Relaxed structures: amorphous SiO2/HfO2 with an oxide layer of 75% Pa and 25% Zr

Each slab has the added oxide between SiO2 below and HfO2 above. Learned potentials melted, quenched and relaxed it. DFT then relaxed only its middle, for up to 12 steps.

A slab (Hf24O115Pa6Si24Zr2), relaxed in r2SCAN:
171
Lattice="10.5 0 0 0 10.5 0 0 0 30" pbc="T T F"
O 9.397 2.346 5.436
O 8.346 4.826 5.443
O 0.727 4.237 5.47
Si 9.644 3.925 5.838
O 1.41 1.772 5.906
O 10.32 10.194 5.927
O 6.551 6.678 6.05
O 3.377 3.662 6.113
Si 10.37 1.303 6.222
Si 1.814 3.294 6.316
O 2.364 9.515 6.431
Si 7.235 5.285 6.56
O 6.019 4.172 6.705
O 4.699 8.564 6.655
Si 0.819 9.331 6.882
O 4.219 6.012 6.974
Si 5.361 7.169 7.042
Si 4.443 4.417 7.097
O 0.429 7.787 7.21
O 9.6 4.135 7.425
Si 3.451 9.07 7.559
O 9.992 1.498 7.804
O 1.483 3.366 7.914
O 7.773 5.666 8.069
O 2.749 7.837 8.397
O 0.869 9.965 8.382
Si 0.24 4.218 8.543
O 4.112 3.984 8.622
Si 1.226 7.245 8.559
O 5.928 7.349 8.569
O 4.053 10.207 8.562
O 0.948 5.666 8.655
Si 10.428 0.563 9.057
Si 7.153 6.542 9.28
O 6.522 9.836 9.338
O 9.123 10.289 9.64
Si 5.192 0.217 9.655
O 5.727 1.759 9.69
O 8.117 7.754 9.795
O 10.228 3.714 9.983
O 0.753 7.772 10.042
Si 7.868 9.351 10.082
O 0.715 1.334 10.19
Si 3.633 4.178 10.154
O 6.853 5.342 10.336
O 2.298 3.362 10.525
O 3.392 5.757 10.457
Si 0.831 2.806 10.797
Pa 6.733 3.275 11.027
O 4.535 10.367 11.146
O 4.729 3.699 11.244
Si 1.069 8.268 11.54
O 7.64 9.541 11.659
O 1.541 9.788 11.775
Si 3.619 6.388 11.929
O 5.145 6.934 12.079
O 2.544 7.631 12.069
O 7.159 1.679 12.159
O 0.391 2.812 12.316
O 10.266 7.951 12.453
Pa 3.372 10.01 12.899
O 7.179 4.277 12.972
O 3.204 5.365 13.092
O 7.77 7.277 13.224
Si 6.136 7.328 13.337
Zr 7.033 10.444 13.268
O 2.245 1.233 13.492
Si 9.152 8.073 13.649
O 5.695 8.886 13.588
Si 0.949 2.185 13.705
O 5.054 0.816 13.864
O 8.721 9.591 14.108
O 10.134 1.474 14.361
Si 6.808 3.874 14.462
O 5.663 6.323 14.504
O 1.438 3.423 14.591
O 5.194 3.536 14.629
O 2.842 9.229 14.775
Zr 2.823 4.788 14.905
O 9.847 7.39 14.934
O 7.447 2.453 14.98
Pa 5.182 1.693 15.74
O 1.556 6.074 15.676
O 6.964 0.174 15.767
O 7.142 4.835 15.844
Pa 9.131 1.084 16.146
Si 5.905 6.029 16.152
Si 0.242 6.896 16.189
O 4.31 5.446 16.263
O 6.589 7.531 16.394
O 1.042 0.493 16.453
O 3.19 3.085 16.466
O 4.59 10.336 16.561
O 10.295 2.963 16.726
Hf 2.52 9.464 16.723
O 9.752 5.877 17.011
O 0.836 8.233 16.998
Hf 1.609 2.144 17.448
Hf 8.772 4.171 17.434
Pa 6.426 9.286 17.376
O 8.71 9.743 17.502
O 8.063 2.161 17.624
O 5.464 2.626 17.757
O 5.885 5.716 17.896
Hf 4.198 4.276 17.961
O 3.618 8.295 17.964
O 2.823 0.626 18.209
O 10.49 1.198 18.765
O 6.47 0.228 18.995
O 2.648 3.18 19.034
O 3.122 5.722 18.977
O 7.473 4.19 19.116
O 9.95 4.175 19.116
Pa 10.165 9.46 19.15
O 10.104 7.465 19.251
O 6.586 7.995 19.292
Hf 6.517 2.409 19.556
Hf 6.446 5.856 19.82
Hf 3.217 7.742 19.829
O 1.79 9.289 19.901
O 5.082 4.121 19.966
Hf 3.14 0.481 20.15
Hf 10.238 2.527 20.299
Hf 10.226 5.804 20.307
O 4.427 9.373 20.411
O 8.545 9.603 20.492
Hf 2.892 4.57 20.615
Hf 6.551 9.477 20.632
O 4.903 1.474 20.718
O 8.324 1.93 20.669
O 1.417 1.405 20.849
O 8.295 6.199 20.794
O 1.621 6.575 20.805
O 4.754 6.612 20.807
O 1.006 4.167 20.909
O 3.102 2.884 22.404
O 6.603 2.886 22.405
O 10.096 2.888 22.407
O 3.102 8.136 22.416
O 6.603 8.138 22.418
O 10.095 8.139 22.419
O 3.104 0.357 22.602
O 6.605 0.358 22.605
O 10.103 0.359 22.605
O 3.104 5.61 22.608
O 6.606 5.611 22.61
O 10.105 5.612 22.612
Hf 1.354 1.473 22.888
Hf 4.856 1.472 22.888
Hf 8.353 1.476 22.89
Hf 1.354 6.725 22.902
Hf 4.856 6.724 22.901
Hf 8.354 6.728 22.905
Hf 3.104 4.135 23.991
Hf 6.605 4.135 23.993
Hf 10.104 4.136 23.994
Hf 3.104 9.391 23.997
Hf 6.604 9.39 23.999
Hf 10.103 9.392 24
O 1.355 0.038 24.419
O 4.853 0.038 24.42
O 8.354 0.039 24.422
O 1.353 2.842 24.358
O 4.854 2.841 24.36
O 8.352 2.843 24.365
O 1.358 5.283 24.425
O 4.854 5.282 24.423
O 8.356 5.284 24.426
O 1.351 8.096 24.372
O 4.853 8.095 24.373
O 8.351 8.096 24.38

A slab (Hf24O115Pa6Si24Zr2), relaxed in r2SCAN:
171
Lattice="10.5 0 0 0 10.5 0 0 0 30" pbc="T T F"
O 6.332 1.3 5.338
O 9.19 0.723 5.359
O 3.861 0.31 5.501
O 1.359 10.039 5.584
O 3.289 8.157 5.765
O 3.444 5.372 5.917
Si 7.74 1.018 6.112
Si 2.856 9.693 6.147
Si 10.483 0.13 6.23
Si 4.929 1.329 6.191
O 4.402 2.863 6.272
Si 3.821 6.833 6.544
O 5.456 6.79 6.561
O 7.414 4.981 6.831
O 1.947 3.514 6.917
Si 3.469 4.04 6.867
O 8.003 7.577 6.927
O 7.447 10.14 6.894
O 0.426 1.409 7.1
O 7.867 2.301 7.099
O 9.841 3.925 7.065
O 9.927 9.384 7.103
Si 6.879 6.454 7.256
Si 0.567 2.962 7.491
Si 8.284 3.799 7.527
Si 8.409 9.022 7.532
O 5.157 0.792 7.725
O 3.045 9.826 7.777
O 3.082 6.84 8.022
O 3.98 4.497 8.372
O 5.314 8.679 8.545
Si 4.472 10.071 8.551
O 6.716 6.516 8.875
O 0.556 2.949 9.109
O 8.104 3.951 9.118
O 8.279 9.181 9.124
Si 3.518 5.82 9.221
Si 5.798 7.552 9.666
O 3.808 10.419 10.056
O 4.545 6.67 10.165
O 2.448 5.273 10.252
Si 0.467 2.475 10.636
Si 8.339 3.722 10.674
Si 8.162 8.901 10.7
O 1.358 1.117 10.815
O 1.608 8.98 10.845
O 9.329 2.434 10.94
O 6.734 8.099 10.858
Si 2.457 10.389 11.049
O 9.531 8.188 11.17
O 6.829 3.776 11.268
O 9.067 5.008 11.406
O 0.98 3.682 11.58
O 7.958 10.21 11.634
Si 1.741 5.119 11.688
Si 0.561 8.079 11.716
O 0.857 6.496 11.765
O 2.934 10.44 12.605
Si 6.319 4.248 12.745
Si 8.991 5.215 12.994
O 5.279 3.045 13.082
O 2.54 4.961 13.073
O 5.69 5.687 13.097
O 0.659 8.646 13.245
Si 7.611 10.113 13.221
O 6.615 8.879 13.475
O 7.769 4.218 13.584
O 8.439 6.64 13.587
O 3.678 8.018 13.646
O 6.855 0.963 13.695
O 10.195 4.931 14.04
O 8.991 9.948 14.044
Si 5.611 1.888 14.138
Zr 5.522 7.438 14.152
Si 10.33 9.211 14.534
Pa 3.095 9.714 14.633
O 4.292 1.123 14.695
O 1.194 2.375 14.69
Zr 1.635 4.405 14.775
O 0.921 10.215 15.215
O 6.044 2.678 15.482
O 10.119 7.966 15.572
Pa 8.48 5.974 15.662
O 1.984 6.103 15.731
O 4.855 8.939 15.659
O 6.609 6.984 15.933
O 2.91 3.43 16.274
O 9.401 1.387 16.431
Pa 0.954 1.888 16.607
O 0.268 3.94 16.636
O 8.236 4.193 16.622
O 7.79 9.662 16.596
Hf 4.339 2.156 16.791
O 2.416 8.632 16.907
O 2.89 0.667 16.973
Pa 7.539 1.841 17.028
Hf 1.023 7.189 16.956
O 5.758 0.592 17.062
O 9.65 6.341 17.363
Pa 6.245 8.965 17.457
O 5.895 3.031 17.844
Hf 9.696 4.585 18.417
O 1.342 5.797 18.549
O 0.632 0.442 18.648
O 4.537 8.033 18.655
O 3.662 2.581 18.768
O 7.658 5.626 18.801
Pa 2.771 9.595 18.79
O 7.918 0.503 18.943
O 8.225 3.103 18.933
O 0.827 3.163 18.948
O 0.695 8.323 18.867
O 7.96 8.309 18.914
O 4.467 5.234 19.017
O 4.646 0.059 19.326
Hf 2.63 4.34 19.268
Hf 6.283 4.338 19.321
Hf 9.521 9.591 19.304
O 9.769 5.734 20.201
Hf 4.191 1.605 20.437
Hf 0.82 1.714 20.412
Hf 0.92 6.888 20.408
Hf 4.496 6.888 20.43
Hf 7.849 6.926 20.414
O 2.474 0.48 20.528
Hf 8.124 1.79 20.495
O 6.136 2.687 20.74
O 2.712 8.239 20.702
O 9.681 0.426 20.79
O 2.61 5.707 20.751
O 2.591 3.016 20.936
O 6.177 5.639 20.873
O 6.134 8.136 20.937
O 9.626 8.24 20.907
O 9.687 2.949 20.989
O 0.894 1.801 22.564
O 4.391 1.801 22.566
O 7.893 1.801 22.565
O 0.895 7.052 22.568
O 4.392 7.051 22.569
O 7.89 7.053 22.569
O 0.892 4.322 22.757
O 4.392 4.323 22.761
O 7.893 4.323 22.759
O 0.892 9.572 22.759
O 4.395 9.575 22.758
O 7.891 9.573 22.762
Hf 2.641 3.205 23.049
Hf 6.142 3.206 23.049
Hf 9.642 3.205 23.049
Hf 2.643 8.455 23.052
Hf 6.141 8.454 23.055
Hf 9.642 8.455 23.053
Hf 0.893 0.54 24.145
Hf 4.394 0.54 24.147
Hf 7.893 0.538 24.148
Hf 0.893 5.788 24.147
Hf 7.892 5.789 24.148
Hf 4.392 5.789 24.15
O 2.641 1.829 24.522
O 6.143 1.823 24.517
O 9.642 1.825 24.518
O 2.642 7.079 24.525
O 6.139 7.074 24.524
O 9.643 7.076 24.522
O 2.64 4.638 24.576
O 6.143 4.634 24.578
O 9.643 4.635 24.576
O 2.644 9.889 24.575
O 6.141 9.883 24.584
O 9.643 9.885 24.58

A slab (Hf24O115Pa6Si24Zr2), relaxed in r2SCAN:
171
Lattice="10.5 0 0 0 10.5 0 0 0 30" pbc="T T F"
O 3.067 4.83 5.469
O 4.667 7.1 5.537
O 5.625 4.54 5.589
O 2.52 8.545 5.664
O 5.421 1.825 5.85
O 1.335 2.779 5.879
O 0.708 10.421 5.921
Si 4.436 5.567 5.983
O 0.04 7.7 5.999
O 4.965 9.688 5.982
O 9.241 5.176 6.109
O 7.597 3.036 6.348
Si 4.02 8.399 6.273
O 3.071 0.876 6.37
Si 1.106 8.886 6.381
Si 1.522 1.25 6.484
Si 5.995 3.208 6.454
Si 2.011 4.146 6.511
Si 4.64 0.647 6.615
Si 10.241 6.297 6.777
O 1.077 5.396 6.965
Si 8.636 4.002 7.079
O 4.352 5.691 7.604
O 9.753 3.099 7.82
O 2.792 3.655 7.864
O 3.855 8.33 7.903
O 1.115 1.322 8.029
O 5.402 3.393 7.978
O 1.316 8.785 8.008
O 5.012 0.699 8.2
O 7.817 4.798 8.235
O 9.558 6.74 8.196
Si 4.153 4.334 8.463
Si 10.461 2.067 8.838
Si 2.661 8.774 8.925
Si 8.626 5.834 9.165
O 9.444 0.938 9.372
O 3.053 10.174 9.585
Si 4.566 0.219 9.671
O 4.308 4.515 10.044
O 7.67 6.869 9.961
O 2.337 7.734 10.144
O 0.518 2.8 10.19
O 9.507 5.016 10.212
O 5.609 9.577 10.191
O 4.511 1.353 10.812
O 8.201 9.82 10.811
Si 9.431 0.327 10.867
O 0.269 10.075 11.343
Si 5.191 4.407 11.412
Si 6.719 9.597 11.365
Si 7.332 6.76 11.549
O 6.14 3.087 11.558
O 6.149 5.677 11.611
O 1.008 5.886 11.588
Si 2.011 7.2 11.649
Si 9.96 5.439 11.707
Si 0.123 2.711 11.76
O 9.412 1.61 11.93
Si 5.493 1.683 12.078
O 6.755 8.165 12.136
O 6.436 0.382 12.316
O 8.75 6.367 12.278
O 3.393 6.982 12.429
O 9.933 4.016 12.512
O 1.446 2.494 12.623
O 4.097 4.373 12.606
O 1.111 8.086 12.638
Si 0.434 9.506 12.885
O 4.646 1.88 13.436
O 9.493 9.38 13.589
O 1.57 10.401 13.645
Zr 2.949 2.992 13.777
Hf 4.153 6.089 14.025
O 7.152 2.477 14.255
O 6.048 5.782 14.334
O 3.075 4.634 14.889
Pa 8.958 2.578 14.963
Si 2.454 10.496 15.011
O 8.663 7.135 15.137
O 3.874 9.703 15.069
O 2.856 1.585 15.228
Hf 8.304 9.142 15.249
O 9.252 0.52 15.563
O 6.456 10.455 15.592
Pa 5.573 1.777 15.868
O 0.279 2.621 15.883
O 3.887 6.937 15.867
O 6.518 8.113 15.87
Pa 7.222 6.064 16.086
O 1.546 9.861 16.169
O 8.408 4.246 16.3
O 5.091 3.715 16.357
O 7.492 2.037 16.772
Pa 4.818 8.968 16.868
O 1.642 5.013 16.959
Hf 3.587 5.162 17.038
O 9.345 8.948 16.976
Hf 0.055 0.195 17.139
O 4.501 0.642 17.534
Zr 1.087 3.297 17.732
O 5.592 6.303 17.755
O 1.724 1.215 18.105
O 8.155 6.665 18.107
O 9.818 1.826 18.227
Hf 8.239 3.118 18.285
O 3.151 3.502 18.282
O 9.912 4.428 18.418
O 6.156 9.14 18.432
Hf 9.48 8.119 18.846
O 3.235 9.213 18.829
O 3.241 6.012 19
O 10.207 9.995 19.041
O 6.779 4.248 19.131
Hf 3.281 0.78 19.311
O 6.841 1.601 19.396
O 0.769 7.536 19.5
Pa 6.565 6.534 19.661
O 1.162 3.128 19.986
O 7.914 8.312 20.086
Hf 6.745 10.135 20.128
Hf 10.28 1.199 20.2
Hf 3.087 4.204 20.19
Pa 2.751 7.698 20.222
O 4.257 2.474 20.297
O 8.946 2.944 20.354
Hf 10.149 4.601 20.369
O 4.851 7.619 20.455
Hf 6.15 3.057 20.6
O 1.644 0.452 20.741
O 4.928 0.077 20.761
O 5.002 4.963 20.807
O 8.462 5.663 20.791
O 8.547 0.324 20.877
O 1.558 5.501 20.877
O 3.201 4.075 22.444
O 6.701 4.076 22.442
O 10.204 4.077 22.442
O 3.201 9.325 22.442
O 6.703 9.326 22.439
O 10.203 9.327 22.441
O 3.204 1.353 22.636
O 6.702 1.353 22.635
O 10.204 1.354 22.635
O 3.203 6.602 22.639
O 6.704 6.603 22.635
O 10.204 6.603 22.636
Hf 1.453 0.24 22.926
Hf 4.952 0.24 22.925
Hf 8.453 0.241 22.924
Hf 1.452 5.489 22.928
Hf 4.953 5.489 22.927
Hf 8.454 5.49 22.926
Hf 3.203 2.825 24.026
Hf 6.703 2.825 24.026
Hf 10.204 2.825 24.025
Hf 3.204 8.075 24.026
Hf 6.704 8.076 24.023
Hf 10.203 8.077 24.026
O 1.454 1.678 24.45
O 4.953 1.68 24.45
O 8.453 1.678 24.449
O 1.45 4.12 24.402
O 4.953 4.121 24.401
O 8.453 4.119 24.399
O 4.955 6.931 24.449
O 1.451 9.37 24.399
O 4.954 9.371 24.398
O 8.451 9.37 24.396
O 1.453 6.929 24.451
O 8.453 6.929 24.451

A slab (Hf24O115Pa6Si24Zr2), relaxed in r2SCAN:
171
Lattice="10.5 0 0 0 10.5 0 0 0 30" pbc="T T F"
O 4.816 9.271 5.431
O 5.303 1.534 5.557
O 7.318 10.379 5.642
O 2.946 6.941 5.654
O 1.127 8.597 5.745
O 5.71 4.229 5.858
Si 5.718 0.02 6.005
O 1.994 0.681 6.074
O 5.503 6.865 6.139
Si 4.252 7.87 6.147
O 0.053 6.23 6.221
Si 1.434 7.113 6.34
O 9.991 10.393 6.348
Si 5.011 2.874 6.439
O 3.381 3.003 6.405
O 7.854 5.862 6.357
O 0.699 2.908 6.515
O 8.59 2.023 6.632
Si 6.28 5.552 6.646
Si 1.025 9.971 6.574
Si 8.499 0.38 6.654
Si 2.096 2.129 6.831
Si 9.253 5.872 7.189
Si 9.8 2.844 7.362
O 5.594 0.103 7.628
O 3.852 8.416 7.614
O 9.397 4.352 7.728
O 5.571 2.79 7.984
O 1.685 7.072 7.959
O 1.512 9.627 8.104
O 8.112 10.235 8.097
O 6.005 5.307 8.246
O 2.183 1.842 8.435
O 9.069 6.907 8.453
Si 2.499 8.381 8.495
O 10.091 1.973 8.698
Si 6.66 10.375 8.81
Si 5.738 3.947 9.123
Si 0.97 1.64 9.531
O 6.201 9.096 9.611
O 7.029 1.133 9.785
O 4.415 4.249 10.01
O 2.893 8.437 10.021
Si 9.154 7.008 10.081
O 0.785 0.23 10.323
O 6.671 3.543 10.407
O 10.117 8.274 10.398
O 1.244 2.754 10.65
O 9.629 5.595 10.749
O 7.691 7.268 10.739
Si 7.54 2.22 10.846
Si 6.473 8.292 10.975
O 8.911 3.047 11.084
Si 0.004 9.631 11.221
O 5.105 7.485 11.253
Si 3.638 8.163 11.427
O 9.156 10.372 11.73
O 4.423 1.826 11.899
Si 9.276 4.451 11.856
Pa 4.644 3.833 12.134
O 6.793 9.357 12.149
Si 1.471 3.047 12.214
O 2.648 7.151 12.205
O 3.808 9.538 12.236
O 7.23 1.53 12.286
O 2.598 4.185 12.374
O 0.887 9.143 12.489
Si 7.809 0.029 12.62
O 0.11 3.89 12.676
O 1.823 1.721 13.067
O 8.408 5.046 13.107
O 5.515 5.449 13.143
Si 1.531 7.814 13.195
Pa 3.692 0.665 13.623
O 0.438 6.7 13.563
O 4.196 2.903 14.199
O 8.095 10.451 14.182
Zr 6.814 5.99 14.493
O 2.421 8.31 14.482
O 7.494 7.889 14.663
O 5.299 0.352 14.832
Pa 10.394 4.983 14.812
O 1.339 3.606 15.28
Si 8.068 9.278 15.294
O 9.02 3.626 15.536
O 5.28 6.995 15.727
Hf 3.116 3.054 15.817
O 9.581 9.062 15.814
O 3.154 1.002 15.878
O 6.448 4.679 15.953
O 8.979 6.117 16.139
O 1.12 6.351 16.185
Pa 3.125 7.266 16.225
O 3.629 4.98 16.327
O 7.012 9.709 16.53
Hf 4.981 0.475 16.899
O 4.426 9.083 17.047
Hf 8.188 4.457 17.108
Hf 10.215 7.679 17.095
O 1.676 8.577 17.235
Hf 6.197 7.922 17.349
O 4.361 2.667 17.484
Zr 5.034 4.714 17.779
O 8.299 7.999 17.839
O 9.867 4.146 18.115
O 6.705 6.042 18.244
O 4.126 6.758 18.213
O 6.805 3.535 18.339
O 8.907 1.157 18.535
O 1.362 1.324 18.463
O 6.409 0.59 18.647
O 3.74 0.412 18.831
Hf 2.01 9.883 18.753
O 10.423 6.605 18.908
O 10.38 9.358 18.975
Hf 8.193 9.71 18.962
O 3.464 4.478 19.244
O 6.297 8.529 19.297
Pa 3.145 2.31 19.729
Pa 7.187 2.105 19.864
Hf 10.304 4.639 19.909
Hf 10.388 1.44 19.956
O 2.181 8.191 19.98
Hf 3.328 6.414 20.091
Hf 7.085 6.873 20.187
O 1.17 3.1 20.264
O 5.086 2.481 20.377
O 9.045 3.016 20.413
Hf 0.117 7.814 20.408
O 8.614 8.257 20.493
O 1.544 0.29 20.681
O 8.575 0.351 20.732
O 8.622 5.582 20.673
O 1.479 5.748 20.715
O 5.225 5.969 20.677
O 3.377 1.618 22.302
O 6.873 1.614 22.303
O 10.378 1.613 22.308
O 3.379 6.868 22.31
O 6.875 6.864 22.312
O 10.374 6.864 22.312
O 3.372 4.341 22.504
O 6.873 4.34 22.504
O 10.378 4.337 22.503
O 3.373 9.592 22.507
O 6.876 9.587 22.502
O 10.374 9.588 22.499
Hf 1.623 0.204 22.789
Hf 5.126 0.202 22.79
Hf 8.624 0.203 22.789
Hf 1.625 5.452 22.797
Hf 5.124 5.454 22.797
Hf 8.627 5.454 22.794
Hf 3.374 2.865 23.889
Hf 6.873 2.867 23.887
Hf 10.375 2.867 23.89
Hf 3.374 8.118 23.894
Hf 6.876 8.116 23.894
Hf 10.375 8.12 23.891
O 1.632 1.572 24.262
O 5.126 1.572 24.261
O 8.618 1.575 24.259
O 1.623 4.012 24.322
O 5.12 4.012 24.318
O 8.626 4.014 24.314
O 1.631 6.824 24.266
O 5.125 6.821 24.271
O 8.627 6.824 24.267
O 1.62 9.265 24.316
O 5.126 9.261 24.315
O 8.626 9.265 24.315

A slab (Hf24O115Pa6Si24Zr2), relaxed in r2SCAN:
171
Lattice="10.5 0 0 0 10.5 0 0 0 30" pbc="T T F"
O 3.835 1.949 5.421
O 5.42 7.312 5.42
O 4.566 9.791 5.503
O 7.179 9.641 5.581
O 4.214 4.76 5.668
O 2.009 0.063 5.854
O 0.617 8.298 5.911
O 9.753 10.49 5.913
O 0.619 5.64 6.047
O 2.869 7.014 5.958
Si 5.799 8.831 5.986
Si 3.579 0.453 6.064
Si 4.319 6.324 6.163
O 7.817 1.751 6.27
Si 3.627 3.347 6.267
Si 8.202 0.136 6.393
O 2.006 3.444 6.444
Si 0.658 9.84 6.409
Si 1.352 7.005 6.507
O 9.778 3.491 6.555
Si 0.667 4.243 6.877
Si 8.435 2.931 7.255
O 3.978 0.544 7.642
O 5.976 8.555 7.579
O 4.425 3.103 7.662
O 7.401 4.099 7.778
O 4.625 6.351 7.766
O 0.725 9.852 8.018
O 8.092 10.269 7.987
O 1.272 7.04 8.141
Si 4.677 1.736 8.501
O 0.771 4.534 8.475
O 8.822 2.155 8.622
Si 5.634 7.336 8.592
O 6.238 1.427 8.825
Si 7.788 0.97 9.036
O 6.863 6.361 9.041
Si 6.894 4.727 9.182
Si 0.736 5.983 9.225
Si 1.328 10.414 9.44
O 1.695 1.534 9.489
O 5.487 4.06 9.675
O 4.816 7.935 9.848
O 9.823 6.48 9.911
O 2.616 9.507 9.873
O 4.152 1.595 10.003
O 1.849 5.94 10.359
O 7.835 4.423 10.486
O 0.173 10.221 10.535
O 8.117 0.5 10.553
Si 2.762 2.104 10.631
Si 3.76 8.769 10.77
O 3.23 3.68 10.92
Si 4.821 4.015 11.167
Si 9.466 7.153 11.373
O 8.844 8.639 11.375
Si 9.305 10.215 11.38
O 4.632 9.798 11.659
O 5.676 5.336 11.789
Si 1.876 6.572 11.831
O 3.008 7.743 11.816
Si 7.312 5.063 11.891
O 2.344 1.395 11.999
O 8.273 6.332 12.184
O 0.375 7.132 12.175
O 5.264 2.909 12.296
O 2.312 5.407 12.828
O 9.534 0.298 12.863
O 7.476 4.014 13.139
O 6.862 1.273 13.424
Zr 5.594 10.084 13.353
Si 6.357 2.813 13.505
O 5.302 8.109 13.826
O 2.013 9.377 13.814
Pa 1.794 0.936 14.014
O 0.945 2.889 14.082
O 7.401 9.486 14.42
O 3.411 2.536 14.524
O 4.221 0.004 14.703
Pa 2.256 4.383 14.687
Zr 8.671 0.653 14.778
O 1.289 6.647 14.927
O 8.795 2.551 14.96
O 3.781 5.814 15.025
Pa 3.186 8.046 14.961
O 6.034 3.132 15.056
Pa 6.944 7.572 15.214
O 0.117 0.305 15.312
O 9.166 5.906 15.338
Hf 8.003 4.213 15.604
O 6.45 5.59 15.662
Si 0.138 6.239 16.037
O 4.991 7.642 16.34
O 2.229 1.137 16.374
Pa 4.365 1.698 16.431
O 6.317 0.779 16.549
O 0.827 4.76 16.483
O 2.453 8.658 16.706
O 3.529 3.861 16.866
Hf 4.673 5.69 16.914
O 8.902 0.61 17.04
O 7.601 8.079 17.022
O 0.063 7.348 17.163
Hf 0.451 0.758 17.31
O 8.151 3.991 17.467
O 3.028 6.222 17.87
Pa 7.223 0.55 18.449
O 4.267 1.323 18.414
O 0.714 2.51 18.433
Hf 2.016 4.292 18.37
O 6.007 5.857 18.422
Hf 1.688 7.776 18.423
O 0.592 9.72 18.546
O 5.787 9.376 18.64
O 6.408 2.584 18.816
Hf 6.977 7.667 18.95
O 0.957 5.861 19.03
Hf 7.292 4.432 19.229
O 8.267 9.157 19.49
O 8.324 6.306 19.559
O 3.312 3.62 19.652
O 2.999 8.639 19.694
O 8.917 1.068 19.763
Hf 4.847 2.551 20.224
Hf 10.304 2.463 20.329
O 8.924 3.973 20.264
Hf 4.677 9.331 20.332
Hf 10.02 9.652 20.295
Hf 10.061 5.79 20.405
O 0.323 7.787 20.612
O 5.681 0.666 20.709
O 5.925 7.835 20.728
O 6.021 4.075 20.796
O 0.833 4.152 20.838
O 0.741 0.719 20.862
O 4.722 9.451 22.444
O 9.972 9.456 22.447
O 9.975 2.447 22.452
O 4.72 2.463 22.451
O 4.723 5.953 22.451
O 9.978 5.95 22.454
O 7.248 2.457 22.646
O 2.002 5.954 22.647
O 7.254 5.951 22.64
O 1.999 9.456 22.639
O 1.999 2.457 22.651
O 7.245 9.452 22.65
Hf 0.883 0.705 22.933
Hf 6.136 0.705 22.933
Hf 0.886 4.205 22.938
Hf 6.133 4.205 22.936
Hf 0.886 7.705 22.931
Hf 6.135 7.7 22.932
Hf 3.47 2.456 24.037
Hf 8.72 2.452 24.035
Hf 3.471 5.955 24.037
Hf 8.719 5.951 24.034
Hf 3.469 9.454 24.027
Hf 8.722 9.452 24.032
O 4.762 0.706 24.399
O 10.013 0.7 24.406
O 4.764 4.208 24.411
O 10.013 4.2 24.408
O 4.763 7.705 24.404
O 10.013 7.707 24.401
O 2.322 0.703 24.458
O 7.573 0.706 24.46
O 2.322 4.208 24.468
O 7.572 4.205 24.462
O 2.323 7.709 24.458
O 7.573 7.698 24.46
